Relaxed structures: amorphous SiO2/HfO2 with an oxide layer of 75% Ga and 25% Ho

Each slab has the added oxide between SiO2 below and HfO2 above. Learned potentials melted, quenched and relaxed it. DFT then relaxed only its middle, for up to 12 steps.

A slab (Ga6Hf24Ho2O108Si24), relaxed in r2SCAN:
164
Lattice="10.5 0 0 0 10.5 0 0 0 29" pbc="T T F"
O 4.412 6.795 5.38
O 7.144 5.593 5.481
O 6.762 8.245 5.519
O 9.366 8.758 5.528
O 7.743 0.365 5.714
O 1.712 7.989 5.71
O 1.966 5.513 5.916
Si 6.051 6.814 5.895
O 9.973 4.476 5.962
Si 2.872 6.86 6.101
Si 7.913 9.271 6.109
O 7.751 3.126 6.259
Si 8.308 4.665 6.285
Si 0.274 8.526 6.348
O 5.55 1.588 6.389
Si 7.18 1.645 6.589
Si 0.908 4.649 6.822
O 0.64 10.018 6.839
O 3.124 0.401 6.94
O 1.903 3.441 7.345
Si 4.538 0.977 7.508
O 5.881 6.712 7.507
O 10.245 7.582 7.548
O 8.402 5.485 7.682
O 3.268 7.054 7.678
Si 1.796 0.036 7.81
O 7.734 9.245 7.757
O 4.245 4.676 7.883
O 7.498 1.3 8.167
O 0.429 5.288 8.254
Si 4.544 6.226 8.265
Si 9.655 6.299 8.333
Si 3.195 3.532 8.357
O 5.365 10.351 8.358
O 4.045 2.17 8.465
O 1.057 1.199 8.705
Si 6.973 10.341 8.716
O 2.264 9.379 8.856
O 2.457 3.449 9.8
O 4.494 6.316 9.872
O 9.392 6.498 9.897
Si 1.797 1.966 9.972
O 7.192 10.011 10.237
O 2.867 0.866 10.518
O 6.909 6.299 10.519
Si 2.417 9.798 10.475
O 0.729 2.22 11.143
Si 8.38 6.346 11.145
O 3.579 8.92 11.134
Si 5.448 6.055 11.168
O 1.141 9.775 11.533
Si 7.634 0.204 11.623
O 9.239 0.182 11.624
O 6.964 1.625 11.874
O 5.35 4.645 11.905
O 8.424 4.903 12.06
O 8.665 7.483 12.182
O 5.181 7.25 12.271
Si 10.489 10.317 12.545
Si 3.948 8.25 12.553
Si 0.973 2.595 12.676
O 7.115 9.727 12.825
O 0.26 4.037 12.919
Ho 6.495 3.299 13.057
O 2.659 7.455 13.127
O 0.265 1.28 13.416
O 2.382 2.852 13.419
Si 9.302 4.544 13.386
O 4.309 9.365 13.706
O 10.14 9.312 13.762
Ga 5.809 10.473 13.838
O 8.581 3.268 14.107
Ho 8.056 7.99 14.094
O 5.367 1.67 14.284
O 9.386 5.819 14.414
Ga 1.98 4.049 14.737
Si 2.489 7.11 14.704
O 1.599 5.795 14.856
O 6.824 6.605 15.209
O 5.976 4.037 15.285
O 6.374 9.369 15.255
O 3.942 7.1 15.422
Ga 0.242 9.269 15.546
O 8.092 0.817 15.563
Hf 9.701 1.915 15.589
O 1.765 8.292 15.556
O 0.365 3.632 15.687
Hf 4.798 2.508 16.02
O 0.547 0.497 16.109
O 3.22 3.823 16.067
Ga 9.971 5.243 16.062
Si 6.635 5.324 16.095
O 9.081 8.595 16.103
Hf 4.549 8.881 16.069
O 3.665 0.198 16.245
O 8.122 4.803 16.755
Hf 7.763 9.884 16.852
O 9.11 2.354 17.521
O 5.781 5.427 17.481
O 0.434 5.753 17.55
O 6.183 2.364 17.569
O 5.98 9.246 17.624
Hf 2.273 0.381 17.742
O 3.659 2.182 17.738
O 1.262 2.177 17.936
O 1.011 9.061 17.874
O 3.551 8.561 17.966
Ga 7.623 3.503 18.129
Hf 2.414 3.909 18.089
Ga 2.034 7.444 18.145
O 3.069 5.903 18.359
O 8.765 10.295 18.531
Hf 10.259 2.261 19.229
O 8.941 7.398 19.212
O 3.582 0.328 19.334
Hf 4.948 2.069 19.312
Hf 4.944 5.548 19.257
Hf 10.072 9.082 19.316
Hf 4.971 9.263 19.336
O 8.913 3.998 19.396
Hf 9.949 5.752 19.358
O 3.744 3.816 19.553
O 6.252 3.859 19.701
O 0.948 3.953 19.695
O 0.688 0.427 19.753
O 6.119 0.427 19.822
O 1.011 7.297 19.771
O 5.69 7.368 19.787
O 4.968 2.145 21.439
O 10.222 2.144 21.415
O 4.967 5.644 21.437
O 10.22 5.643 21.414
O 4.967 9.144 21.438
O 10.22 9.143 21.415
O 2.25 2.137 21.624
O 7.495 2.147 21.622
O 2.249 5.639 21.621
O 7.494 5.644 21.623
O 2.25 9.14 21.624
O 7.492 9.145 21.625
Hf 1.135 0.389 21.902
Hf 6.38 0.395 21.919
Hf 1.135 3.888 21.9
Hf 6.38 3.894 21.92
Hf 1.135 7.39 21.9
Hf 6.38 7.393 21.92
Hf 3.715 2.138 23.021
Hf 8.972 2.143 23.002
Hf 3.714 5.638 23.019
Hf 8.972 5.642 23.002
Hf 3.715 9.138 23.021
Hf 8.971 9.143 23.002
O 2.567 0.388 23.442
O 5.01 0.392 23.394
O 7.824 0.396 23.437
O 10.263 0.393 23.37
O 2.567 3.889 23.437
O 5.011 3.892 23.396
O 7.825 3.895 23.438
O 10.265 3.89 23.37
O 2.567 7.388 23.438
O 5.011 7.39 23.395
O 7.825 7.393 23.436
O 10.264 7.394 23.369

A slab (Ga6Hf24Ho2O108Si24), relaxed in r2SCAN:
164
Lattice="10.5 0 0 0 10.5 0 0 0 29" pbc="T T F"
O 4.008 6.889 5.383
O 0.987 2.714 5.521
O 1.86 5.415 5.509
O 1.375 8.033 5.566
O 0.278 0.039 5.713
O 5.607 4.732 5.753
O 6.736 7.254 5.767
O 9.162 8.438 5.92
Si 2.464 6.873 5.979
O 5.872 1.86 6.104
Si 0.933 4.253 6.142
Si 5.41 6.345 6.077
O 9.908 4.815 6.248
Si 0.179 8.973 6.22
Si 1.073 1.298 6.372
O 6.916 9.828 6.366
O 2.594 0.757 6.593
Si 6.163 3.413 6.57
O 7.766 3.491 6.589
Si 7.649 8.38 6.558
Si 6.219 0.589 7.101
Si 8.824 4.387 7.388
O 2.664 7.051 7.599
O 1.383 4.031 7.671
O 5.21 6.527 7.675
O 4.829 0.07 7.797
O 0.377 8.959 7.818
O 0.527 1.597 7.902
Si 3.307 0.58 8.048
O 5.564 3.476 8.071
O 8.032 5.595 8.068
O 7.292 1.156 8.213
O 7.77 8.082 8.168
Si 3.836 6.4 8.526
O 9.531 3.603 8.628
O 3.46 4.846 8.649
O 3.392 2.081 8.671
Si 0.557 3.048 8.65
Si 4.21 3.451 8.934
O 2.446 10.055 9.011
Si 7.898 6.778 9.105
Si 0.713 9.781 9.158
O 9.736 0.111 9.427
Si 8.282 0.928 9.589
O 9.284 6.883 9.916
O 4.081 7.154 9.938
O 1.186 2.894 10.09
O 6.664 6.503 10.112
O 0.638 8.733 10.417
O 8.627 2.242 10.497
O 4.534 3.352 10.535
O 7.296 0.14 10.609
Si 5.435 7.214 10.888
Si 9.874 7.888 11.012
O 1.677 5.318 11.131
O 5.974 8.647 11.328
Si 1.299 3.813 11.445
O 8.658 8.72 11.675
Si 7.253 9.524 11.743
O 4.011 1.041 11.858
Si 4.034 2.657 11.927
O 3.28 8.956 11.896
Si 8.965 2.696 12.038
O 10.324 3.607 12.129
Ho 2.476 7.038 12.117
O 4.885 6.463 12.192
O 2.532 3.16 12.31
O 0.002 7.099 12.261
O 7.705 3.61 12.588
Si 3.347 10.314 12.723
O 9.081 1.45 13.029
O 5.116 3.082 13.077
O 1.861 0.23 13.256
O 7.049 9.876 13.328
Si 6.535 3.547 13.7
Ga 10.164 7.704 13.938
O 3.235 5.71 13.98
Ga 5.012 6.143 13.989
O 4.181 10.072 14.123
O 1.562 7.793 14.18
O 6.326 4.993 14.415
O 9.921 9.387 14.55
Ga 5.71 9.323 14.587
Ga 1.355 9.669 14.594
Ho 8.448 0.528 14.754
O 10.117 6.059 14.843
O 6.991 2.589 14.983
Hf 1.703 5.773 15.166
O 5.456 7.53 15.176
O 6.715 10.177 15.879
O 1.418 4.073 16.158
Ga 8.967 5.924 16.225
O 7.989 7.429 16.242
O 1.621 10.134 16.295
O 2.139 6.831 16.674
O 8.493 1.745 17.047
Hf 7.006 2.991 16.989
O 7.629 4.939 17.055
Hf 6.271 6.929 17.061
O 5.043 5.369 17.521
O 10.087 5.394 17.712
Ga 6.405 10.34 17.651
O 5.665 1.602 17.756
O 5.461 8.691 17.82
O 10.252 8.59 17.856
Hf 1.184 3.628 18.021
O 0.444 1.684 18.057
Hf 1.184 10.226 18.115
Hf 1.028 6.97 18.268
O 3.028 3.093 18.488
O 2.997 0.231 18.799
O 7.86 10.306 18.798
O 7.672 6.936 18.942
O 7.812 3.288 19.021
O 2.031 5.348 18.975
O 2.149 8.43 18.977
Hf 9.155 1.659 19.067
Hf 4.021 5.055 19.179
Hf 4.275 1.717 19.26
Hf 8.717 5.121 19.259
Hf 8.879 8.597 19.303
Hf 4.061 8.83 19.333
O 10.246 3.543 19.683
O 5.13 3.501 19.847
O 4.715 6.931 19.771
O 10.128 6.884 19.848
O 5.229 10.428 19.85
O 10.223 10.393 19.772
O 3.81 1.688 21.428
O 9.06 1.691 21.416
O 3.81 5.187 21.428
O 9.064 5.193 21.413
O 3.806 8.695 21.428
O 9.06 8.702 21.413
O 1.092 1.692 21.619
O 6.338 1.689 21.622
O 1.092 5.189 21.615
O 6.338 5.192 21.614
O 1.089 8.694 21.621
O 6.336 8.692 21.615
Hf 5.225 3.44 21.908
Hf 10.477 3.44 21.898
Hf 5.224 6.941 21.908
Hf 10.479 6.941 21.897
Hf 5.221 10.441 21.911
Hf 10.476 10.444 21.901
Hf 2.562 1.689 23.014
Hf 7.815 1.69 23.004
Hf 2.561 5.187 23.012
Hf 7.814 5.192 22.998
Hf 2.56 8.691 23.014
Hf 7.813 8.692 23
O 1.414 3.441 23.435
O 3.858 3.437 23.384
O 6.669 3.445 23.429
O 9.109 3.443 23.369
O 1.416 6.938 23.429
O 3.859 6.939 23.384
O 6.67 6.943 23.428
O 9.111 6.944 23.366
O 1.414 10.442 23.435
O 3.857 10.44 23.389
O 6.668 10.439 23.433
O 9.109 10.444 23.377

A slab (Ga6Hf24Ho2O108Si24), relaxed in r2SCAN:
164
Lattice="10.5 0 0 0 10.5 0 0 0 29" pbc="T T F"
O 7.545 0.778 5.415
O 10.329 0.141 5.531
O 1.851 8.677 5.642
O 4.796 1.503 5.758
O 2.276 0.732 5.908
O 6.737 3.185 5.927
O 2.401 5.958 5.86
Si 8.825 0.057 6.143
O 4.416 7.71 6.144
O 8.548 8.969 6.138
Si 6.364 1.635 6.172
Si 1.202 10.078 6.236
O 6.147 5.694 6.338
Si 2.773 7.508 6.296
O 2.776 3.269 6.418
Si 3.366 1.736 6.525
Si 2.027 4.667 6.828
O 0.393 4.509 6.875
Si 6.69 4.343 7.039
O 9.346 6.672 7.079
Si 5.548 6.995 7.1
Si 8.456 7.984 7.404
O 8.212 4.478 7.582
O 6.854 7.806 7.612
O 8.913 0.657 7.675
Si 9.656 5.201 7.69
O 6.475 1.238 7.754
O 0.888 9.844 7.826
O 2.497 7.604 7.895
O 3.584 1.217 8.041
O 5.593 3.934 8.181
O 2.55 5.073 8.316
O 4.798 6.534 8.46
Si 7.773 1.135 8.737
O 9.142 8.653 8.708
Si 3.217 6.475 8.806
Si 0.05 9.358 9.129
O 10.115 5.268 9.238
O 7.615 2.579 9.486
Si 6.141 3.339 9.635
Si 3.758 1.325 9.656
O 7.614 0.026 9.854
O 0.873 8.173 9.851
O 10.424 0.078 10.149
O 4.957 2.321 10.099
O 2.324 1.803 10.233
O 2.997 6.934 10.356
O 4.14 10.391 10.394
O 6.309 4.586 10.59
Si 10.301 4.968 10.814
O 0.354 3.46 10.941
O 7.399 8.183 10.967
Ho 6.06 6.564 11.094
Si 1.551 7.504 11.164
Si 7.601 9.734 11.263
O 0.826 6.067 11.395
Si 1.484 2.431 11.473
O 8.982 5.134 11.765
Si 10.471 10.366 11.764
Si 4.749 10.023 11.864
O 4.66 8.343 12.043
O 0.832 9.008 12.146
O 6.307 10.349 12.054
O 8.912 10.153 12.169
O 0.716 1.214 12.29
O 2.52 3.205 12.399
O 4.334 5.802 12.561
O 2.303 7.431 12.819
O 3.927 0.216 13.049
Si 3.89 7.294 13.038
Si 8.685 5.955 13.145
O 7.089 6.368 13.07
O 9.683 7.194 13.29
Ga 3.472 4.341 13.36
O 4.647 3.208 14.186
Hf 0.698 8.067 14.223
O 8.774 5.097 14.517
O 4.456 7.468 14.54
Hf 3.759 1.342 14.666
Ga 6.373 7.006 14.672
O 0.108 9.843 14.813
O 2.536 5.01 14.891
O 2.043 2.295 14.975
O 7.12 8.481 15.203
O 10.157 3.177 15.513
O 7.364 3.141 15.607
O 5.671 5.6 15.629
Ga 5.62 3.634 15.716
Si 8.731 3.966 15.678
O 2.213 7.652 15.65
O 2.681 10.469 15.71
O 10.137 7.349 15.85
Ga 1.402 3.799 15.895
Hf 0.755 0.985 16.057
O 5.156 1.599 16.107
Ho 8.794 9.172 16.13
Hf 3.729 6.137 16.157
O 9.355 0.852 16.624
O 4.268 4.275 17.095
Hf 2.546 9.002 17.08
O 8.71 4.7 17.192
O 1.107 4.984 17.334
O 1.38 2.439 17.522
Hf 10.182 6.458 17.583
O 4.471 9.671 17.585
O 0.931 10.1 17.57
O 3.675 7.255 17.831
O 7.487 10.101 17.753
Hf 5.693 0.789 17.863
O 8.681 7.701 17.99
Ga 8.862 1.005 18.359
O 7.263 2.125 18.434
O 0.984 7.669 18.434
O 4.482 1.953 18.876
Hf 0.852 3.667 18.997
Hf 8.052 3.866 19.046
Hf 4.402 3.831 19.072
O 9.653 2.491 19.198
Hf 7.615 8.726 19.241
O 6.151 7.453 19.326
Hf 4.507 8.51 19.263
Ga 0.782 9.263 19.32
O 9.766 5.041 19.538
O 2.609 4.531 19.648
O 6.209 4.599 19.57
O 2.631 9.592 19.581
O 9.543 10.066 19.598
O 5.957 10.055 19.698
O 0.875 3.6 21.296
O 4.376 3.599 21.293
O 7.879 3.601 21.291
O 4.377 8.849 21.288
O 0.868 8.851 21.288
O 7.887 8.851 21.288
O 0.875 0.878 21.483
O 4.377 0.875 21.484
O 7.878 0.878 21.48
O 0.874 6.125 21.485
O 4.375 6.124 21.485
O 7.876 6.127 21.48
Hf 2.623 5.01 21.778
Hf 6.126 5.011 21.775
Hf 9.624 5.008 21.776
Hf 2.623 10.264 21.772
Hf 6.129 10.262 21.77
Hf 9.626 10.259 21.774
Hf 0.875 2.344 22.878
Hf 4.377 2.346 22.875
Hf 7.878 2.345 22.874
Hf 0.873 7.598 22.873
Hf 4.376 7.597 22.872
Hf 7.878 7.597 22.871
O 6.128 3.639 23.246
O 9.622 3.637 23.25
O 2.622 8.89 23.24
O 6.128 8.889 23.24
O 2.626 1.198 23.299
O 6.127 1.197 23.298
O 9.626 1.194 23.301
O 2.626 3.639 23.251
O 6.126 6.449 23.299
O 9.623 6.445 23.301
O 2.624 6.45 23.3
O 9.627 8.888 23.251

A slab (Ga6Hf24Ho2O108Si24), relaxed in r2SCAN:
164
Lattice="10.5 0 0 0 10.5 0 0 0 29" pbc="T T F"
O 3.939 5.173 5.409
O 6.318 6.711 5.386
O 1.421 1.264 5.64
O 8.316 8.392 5.564
O 9.181 1.003 5.706
O 1.202 4.577 5.704
O 3.978 0.631 5.84
O 0.269 9.429 5.84
O 8.992 4.563 5.902
O 10.44 6.802 5.912
O 5.67 9.144 5.872
O 6.534 1.057 6.065
Si 5.37 5.598 6.077
Si 6.825 8.054 6.147
Si 0.126 0.5 6.223
O 6.305 4.277 6.234
Si 2.709 4.539 6.296
Si 9.786 8.22 6.271
Si 10.389 5.257 6.385
Si 5.329 0.082 6.515
Si 2.78 1.459 6.509
O 3.137 3.019 6.594
Si 7.97 1.132 6.787
Si 7.769 4.099 6.892
O 8.038 2.604 7.422
O 4.993 6.322 7.478
O 2.613 5.385 7.681
O 0.086 0.824 7.836
O 7.034 8.044 7.776
O 9.595 8.329 7.886
O 8.042 10.459 7.899
O 2.591 0.856 8.01
O 10.423 5.112 8.019
O 5.168 0.045 8.138
O 7.86 4.992 8.242
Si 3.793 6.082 8.521
Si 8.206 8.943 8.465
Si 1.27 0.757 8.937
O 3.179 7.547 8.907
Si 9.235 4.966 9.111
Si 4.186 0.376 9.325
O 1.338 9.715 9.427
O 4.439 5.185 9.667
O 1.292 1.972 9.945
Si 2.428 8.58 9.929
O 4.423 1.721 10.095
O 9.232 3.655 10.072
O 9.116 6.268 10.054
O 8.178 9.074 10.074
O 3.672 9.678 10.204
O 1.631 4.591 10.727
Si 5.169 5.283 11.114
O 6.686 5.811 11.084
O 1.755 7.725 11.056
Si 1.423 3.063 11.201
Si 8.254 6.155 11.433
O 5.192 3.723 11.614
Si 4.331 2.308 11.657
Si 9.102 3.441 11.73
Ga 2.099 6.072 11.709
Si 8.178 9.067 11.742
O 4.151 6.206 11.947
O 2.766 2.552 11.967
O 0.095 2.877 12.109
O 8.403 7.52 12.213
O 7.867 2.611 12.273
O 8.913 4.973 12.305
O 6.719 9.468 12.271
O 9.491 9.863 12.348
O 5.119 1.539 12.775
O 2.073 6.051 13.457
Hf 6.327 3.088 13.628
O 3.851 8.761 13.638
O 1.173 9.01 13.826
Ga 5.792 9.002 13.783
Si 10.175 9.675 13.85
O 5.427 4.849 14.006
Hf 3.935 6.337 14.096
O 5.803 7.306 14.488
Si 2.581 8.969 14.642
O 10.371 0.546 14.743
O 9.082 8.817 14.69
O 7.777 3.906 14.829
O 6.351 10.036 15.164
O 5.282 2.541 15.26
Ho 6.888 5.766 15.547
O 3.204 5.07 15.592
O 2.765 7.63 15.593
O 2.724 10.324 15.574
O 7.848 1.443 16.085
Hf 8.345 10.036 16.109
Ga 4.287 3.725 16.244
Ho 4.873 0.636 16.275
Hf 1.083 0.853 16.429
Hf 8.696 3.138 16.49
Ga 2.246 6.222 16.702
O 3.056 2.353 16.805
O 0.068 2.581 16.851
O 5.442 5.035 17.052
O 8.383 5.16 17.085
O 10.268 10.007 17.193
O 0.63 5.888 17.494
O 7.584 9.073 17.576
O 4.728 9.505 17.813
O 5.251 2.088 18.006
O 1.533 1.099 18.427
O 8.461 2.518 18.418
O 3.093 5.886 18.367
Hf 3.262 2.259 18.846
O 1.681 8.501 18.815
O 6.771 6.992 18.896
Hf 5.139 5.689 19.004
Hf 8.388 5.782 18.953
Hf 6.263 9.077 19.045
Ga 0.005 9.256 19.05
Hf 10.451 2.285 19.068
Ga 3.307 9.2 19.075
O 1.684 3.579 19.222
Hf 1.277 5.527 19.284
Hf 6.656 2.325 19.36
O 6.916 4.452 19.401
O 6.868 0.398 19.555
O 9.808 4.34 19.626
O 9.603 7.497 19.557
O 9.803 0.442 19.682
O 3.747 0.47 19.706
O 4.318 3.904 19.684
O 4.434 7.712 19.668
O 0.391 2.281 21.269
O 5.641 2.282 21.271
O 0.391 5.791 21.267
O 5.641 5.787 21.271
O 0.393 9.289 21.268
O 5.642 9.288 21.271
O 3.114 2.292 21.465
O 8.363 2.293 21.464
O 3.114 5.791 21.465
O 8.363 5.791 21.463
O 3.114 9.29 21.464
O 8.365 9.29 21.464
Hf 4.23 0.541 21.754
Hf 9.48 0.541 21.752
Hf 4.228 4.042 21.757
Hf 9.477 4.043 21.754
Hf 4.229 7.542 21.754
Hf 9.479 7.541 21.752
Hf 1.643 2.288 22.853
Hf 6.894 2.289 22.855
Hf 1.643 5.79 22.853
Hf 6.894 5.79 22.855
Hf 1.643 9.29 22.853
Hf 6.895 9.289 22.854
O 0.35 0.541 23.225
O 5.601 0.541 23.227
O 0.351 4.042 23.223
O 5.601 4.04 23.229
O 0.35 7.542 23.225
O 5.601 7.544 23.227
O 2.791 0.54 23.277
O 8.042 0.54 23.277
O 2.791 4.04 23.281
O 8.042 4.042 23.281
O 2.791 7.54 23.279
O 8.043 7.539 23.279

A slab (Ga6Hf24Ho2O108Si24), relaxed in r2SCAN:
164
Lattice="10.5 0 0 0 10.5 0 0 0 29" pbc="T T F"
O 1.486 5.811 5.266
O 2.027 2.975 5.522
O 1.448 0.438 5.559
O 0.643 8.482 5.622
O 9.312 0.175 5.94
O 3.98 1.221 5.937
O 10.128 4.132 6.019
Si 1.259 4.335 5.979
O 6.756 0.891 6.103
Si 1.515 7.2 6.175
O 5.111 9.277 6.183
Si 0.287 9.986 6.182
Si 2.407 1.551 6.255
O 3.102 7.544 6.389
Si 5.26 0.381 6.508
Si 8.188 0.898 6.915
Si 4.492 8.036 7.067
O 8.543 2.497 7.241
O 7.865 5.227 7.195
Si 9.067 4.085 7.274
O 5.612 6.841 7.262
O 1.867 4.511 7.482
O 0.76 6.857 7.581
O 0.387 9.993 7.805
O 2.063 1.444 7.886
O 5.217 0.581 8.108
Si 6.961 6.324 8.061
O 8.077 10.421 8.26
Si 0.943 5.465 8.402
O 10.018 4.666 8.525
O 7.754 7.709 8.494
O 4.125 8.691 8.523
Si 0.948 0.635 8.806
Si 7.741 9.142 9.177
Si 4.861 9.972 9.216
O 10.482 1.724 9.525
O 6.405 5.767 9.48
O 1.652 5.796 9.805
O 6.275 9.361 9.781
O 1.54 10.253 10.008
O 8.882 8.963 10.286
O 4.264 0.031 10.592
O 8.463 2.989 10.614
Si 9.718 2.021 10.939
Si 5.678 5.542 10.912
O 4.085 5.9 10.865
O 6.446 1.47 10.981
Si 2.551 6.434 10.991
O 2.565 8.068 10.986
O 5.964 3.99 11.215
Si 1.726 9.392 11.341
Si 7.085 2.861 11.508
O 9.259 0.623 11.614
Si 5.322 0.606 11.738
Si 9.288 9.528 11.713
O 0.292 8.916 12.033
O 0.123 2.665 12.127
O 6.355 6.385 12.145
O 1.77 6.024 12.358
O 4.337 1.686 12.488
O 2.246 10.427 12.461
O 5.927 10.067 12.767
O 8.455 8.936 12.941
O 7.515 2.842 13.047
Si 3.062 1.095 13.239
O 2.127 2.307 13.71
Si 0.51 2.444 13.693
Si 6.704 6.385 13.73
Si 2.29 6.179 13.9
O 8.311 6.249 14.038
O 2.996 7.634 13.995
O 3.277 4.942 14.112
Ga 7.008 9.474 14.125
O 6.069 7.73 14.427
Ho 9.874 7.923 14.416
O 3.596 0.174 14.461
O 10.406 1.206 14.524
O 0.005 3.762 14.533
O 6.129 5.072 14.537
Ho 8.215 4.018 14.596
Ga 2.662 9.123 14.927
O 1.003 6.18 14.974
O 8.447 9.054 15.413
O 0.915 9.284 15.367
Hf 4.464 4.371 15.567
O 6.311 10.223 15.684
Ga 4.764 0.627 15.907
O 4.5 2.431 15.88
Ga 0.711 0.526 16.049
Ga 0.854 4.559 16.013
Ga 5.09 7.759 16.048
O 4.146 6.246 16.384
O 3.857 9.121 16.356
O 7.732 3.271 16.457
O 2.533 4.149 16.607
O 2.383 0.895 16.761
Hf 7.773 9.3 17.311
O 10.263 4.035 17.45
O 6.332 7.897 17.352
O 10.144 0.942 17.52
O 9.292 8.075 17.735
O 4.75 4.195 17.805
O 4.743 0.743 17.857
O 7.565 0.734 17.94
Hf 8.642 2.43 17.906
Hf 3.351 2.475 18.014
Hf 3.238 5.779 18.22
Hf 3.234 9.742 18.317
O 1.311 6.284 18.494
O 3.829 7.748 18.518
O 1.364 9.251 18.724
O 2.335 3.945 19.105
O 2.357 1.097 19.221
Hf 10.47 7.779 19.224
O 6.846 6.02 19.316
Hf 0.465 0.595 19.416
Hf 6.071 0.78 19.438
O 7.217 2.74 19.361
Hf 0.441 4.455 19.358
Hf 5.733 7.68 19.395
O 6.897 9.347 19.358
Hf 5.927 4.304 19.487
O 9.993 2.538 19.711
O 4.635 2.466 19.817
O 4.375 5.812 19.928
O 9.742 5.987 19.946
O 4.473 9.718 19.928
O 9.715 9.583 19.971
O 0.443 0.776 21.542
O 0.445 4.273 21.546
O 0.448 7.77 21.547
O 5.697 0.766 21.554
O 5.7 4.269 21.552
O 5.701 7.761 21.557
O 3.17 0.761 21.738
O 8.416 0.776 21.746
O 3.17 4.261 21.74
O 3.174 7.76 21.745
O 8.419 7.773 21.75
O 8.418 4.278 21.751
Hf 4.286 2.513 22.032
Hf 9.532 2.526 22.031
Hf 4.288 6.009 22.035
Hf 9.534 6.025 22.035
Hf 4.287 9.512 22.037
Hf 9.531 9.525 22.029
Hf 1.696 0.764 23.126
Hf 6.948 0.771 23.14
Hf 1.698 4.261 23.13
Hf 6.947 4.271 23.142
Hf 1.699 7.762 23.131
Hf 6.949 7.769 23.144
O 0.404 2.521 23.503
O 5.653 2.521 23.509
O 0.402 6.019 23.508
O 5.651 6.013 23.517
O 0.401 9.525 23.5
O 5.65 9.518 23.516
O 2.846 2.51 23.553
O 8.096 2.522 23.562
O 2.843 6.008 23.554
O 8.096 6.025 23.568
O 2.841 9.511 23.554
O 8.093 9.522 23.559

A slab (Ga6Hf24Ho2O108Si24), relaxed in r2SCAN:
164
Lattice="10.5 0 0 0 10.5 0 0 0 29" pbc="T T F"
O 3.78 10.468 5.326
O 1.109 0.936 5.405
O 9.047 0.356 5.616
O 6.567 9.819 5.585
O 8.426 7.992 5.743
Si 2.573 0.771 6.086
Si 8.095 9.594 6.117
Si 10.237 1.318 6.24
O 6.473 6.124 6.242
O 10.096 2.97 6.25
Si 5.128 10.182 6.25
O 3.135 2.263 6.424
O 8.878 5.301 6.489
Si 7.968 6.648 6.599
O 5.051 3.951 6.769
O 5.435 1.147 6.932
O 4.681 8.892 7.135
Si 4.541 2.48 7.22
Si 9.962 4.317 7.212
Si 5.628 5.337 7.393
O 0.673 5.413 7.492
O 2.347 10.496 7.521
O 8.275 9.634 7.73
O 10.433 0.871 7.795
O 2.32 7.533 7.91
O 4.578 6.407 8
Si 3.906 7.888 8.149
O 7.896 7.128 8.168
Si 0.96 6.769 8.386
O 10.276 7.886 8.373
Si 1.273 0.52 8.626
O 6.603 4.826 8.591
O 9.624 3.639 8.659
Si 8.754 8.41 8.682
O 4.354 2.448 8.827
O 1.729 2.07 8.989
O 4.118 8.167 9.73
Si 3.059 2.54 9.777
O 1.265 6.258 9.872
O 1.362 10.216 9.996
Si 6.661 5.004 10.232
O 8.6 8.756 10.247
Si 9.376 3.681 10.253
O 2.784 4.055 10.313
O 8.236 4.802 10.574
O 5.999 6.449 10.687
Si 1.548 4.988 10.805
O 3.357 1.39 10.87
O 9.122 2.221 10.942
O 0.191 4.181 11.017
Si 4.924 7.643 11.029
O 5.973 3.817 11.14
Si 2.081 0.46 11.317
O 6.152 1.204 11.615
O 5.465 9.045 11.613
Si 8.98 9.022 11.829
O 1.099 1.639 11.864
O 9.906 10.338 11.97
Si 10.014 1.459 12.124
O 1.829 5.614 12.24
Si 6.011 2.685 12.309
O 4.013 7.135 12.302
O 2.558 9.862 12.308
Si 6.248 10.249 12.345
O 9.558 7.687 12.523
O 7.67 9.57 12.611
O 4.615 2.936 13.204
Si 2.829 6.413 13.168
O 7.092 2.672 13.526
O 9.686 2.067 13.57
O 8.047 5.27 13.734
Ga 9.526 6.396 13.788
O 5.553 10.476 13.773
O 2.047 7.591 13.948
Ho 3.645 9.314 13.954
Ga 8.775 3.501 14.139
O 3.423 5.268 14.152
O 10.481 4.812 14.41
Si 4.22 3.917 14.477
O 5.622 4.261 15.203
O 1.877 10.011 15.199
Ga 7.071 5.278 15.331
Ho 5.798 1.626 15.36
O 9.835 7.261 15.424
O 4.495 7.754 15.46
O 3.558 2.956 15.595
Hf 1.09 8.263 15.706
O 4.459 10.442 15.907
O 8.159 3.69 15.951
Ga 0.836 5.105 15.971
O 7.258 6.89 16.132
Ga 5.814 8.968 16.074
O 1.969 6.557 16.273
O 7.244 10.186 16.343
Ga 2.847 10.481 16.747
O 5.183 2.023 17.441
O 1.736 4.29 17.4
O 10.061 5.258 17.431
Hf 3.682 7.017 17.385
Hf 8.825 6.964 17.4
O 2.366 8.773 17.42
O 10.261 8.755 17.407
O 2.278 1.484 17.568
O 9.657 1.629 17.729
O 4.506 5.138 17.703
O 5.112 8.453 17.725
Hf 3.45 3.194 17.765
Hf 8.791 3.564 17.945
Hf 8.767 10.265 17.857
O 7.699 5.455 18.324
O 7.914 8.362 18.471
O 7.226 3.128 19.04
O 2.272 6.74 18.986
O 7.293 0.176 19.107
Hf 1.024 5.058 19.093
Hf 0.939 1.514 19.182
Hf 5.894 1.586 19.237
Hf 5.946 5.021 19.181
Hf 1.038 8.597 19.182
Hf 6.153 8.819 19.322
O 2.13 3.251 19.474
O 1.93 10.331 19.51
O 4.726 3.346 19.64
O 10.063 3.507 19.566
O 10.206 6.842 19.559
O 9.965 10.255 19.598
O 5.215 6.869 19.666
O 4.85 10.367 19.713
O 0.75 1.598 21.31
O 6.003 1.598 21.315
O 0.753 5.094 21.308
O 6.002 5.099 21.316
O 0.752 8.595 21.309
O 6.006 8.595 21.314
O 3.478 1.601 21.512
O 8.723 1.599 21.503
O 3.476 5.101 21.51
O 8.725 5.102 21.503
O 3.475 8.602 21.511
O 8.727 8.599 21.504
Hf 9.84 3.35 21.789
Hf 4.592 3.352 21.8
Hf 9.841 6.85 21.79
Hf 4.589 6.853 21.802
Hf 4.591 10.351 21.803
Hf 9.84 10.351 21.791
Hf 2.004 1.599 22.896
Hf 7.257 1.597 22.897
Hf 2.003 5.098 22.896
Hf 7.259 5.1 22.897
Hf 2.002 8.599 22.897
Hf 7.259 8.596 22.897
O 8.405 3.35 23.316
O 0.71 3.35 23.264
O 3.152 3.35 23.324
O 5.964 3.352 23.273
O 0.71 6.85 23.265
O 3.15 6.85 23.325
O 8.407 6.848 23.32
O 5.963 6.854 23.272
O 0.711 10.349 23.265
O 5.965 10.349 23.272
O 8.406 10.348 23.319
O 3.151 10.351 23.327
